Relaxed structures: Fm-3m Ag(110) on Pm-3m CsAu(110)

2 cells of Ag(110) on 1 of CsAu(110), with [001] along [001]; the film is strained by +3.1% and +3.1% in the plane and −1.9% along its normal. The learned potential PET-MAD placed the film on the substrate, for up to three pairs of terminations. DFT then relaxed up to 6 Å on each side of the interface, with the rest of the substrate held and the rest of the film rigid, and the same atoms of each slab alone.

The interface (Ag16Au8Cs8), relaxed in r2SCAN+rVV10:
32
Lattice="4.2097 0 0 0 5.9535 0 0 0 46.08" pbc="T T F"
Cs 0.002 2.978 6.51
Au 2.102 0.001 6.692
Au 2.101 2.978 9.469
Cs 4.209 0.001 9.564
Au 2.105 0 12.486
Cs 0 2.977 12.486
Cs 0 0 15.463
Au 2.105 2.977 15.463
Au 2.105 0 18.439
Cs 0 2.977 18.439
Cs 0 0 21.416
Au 2.105 2.977 21.416
Au 2.094 0.043 24.321
Cs 4.201 3.014 24.417
Cs 4.186 0.026 27.217
Au 2.087 3.004 27.562
Ag 2.056 1.516 29.887
Ag 2.057 4.495 29.886
Ag 4.16 0.03 31.148
Ag 4.16 3.008 31.172
Ag 2.052 1.522 32.628
Ag 2.052 4.501 32.627
Ag 4.156 0.036 34.011
Ag 4.156 3.014 34.019
Ag 2.051 1.525 35.436
Ag 2.051 4.502 35.436
Ag 4.156 0.04 36.816
Ag 4.156 3.017 36.816
Ag 2.05 1.525 38.311
Ag 2.05 4.502 38.311
Ag 4.152 0.035 39.558
Ag 4.152 3.012 39.558

The strained slab of Fm-3m Ag(110) alone (Ag16), relaxed in r2SCAN+rVV10:
16
Lattice="4.2097 0 0 0 5.9535 0 0 0 23.04" pbc="T T F"
Ag 2.047 1.529 6.685
Ag 2.047 4.506 6.685
Ag 4.154 0.041 7.926
Ag 4.154 3.018 7.926
Ag 2.049 1.529 9.433
Ag 2.049 4.505 9.433
Ag 4.155 0.039 10.801
Ag 4.155 3.015 10.801
Ag 2.051 1.526 12.233
Ag 2.051 4.503 12.233
Ag 4.156 0.041 13.613
Ag 4.156 3.018 13.613
Ag 2.049 1.526 15.108
Ag 2.049 4.502 15.108
Ag 4.152 0.036 16.355
Ag 4.152 3.013 16.355
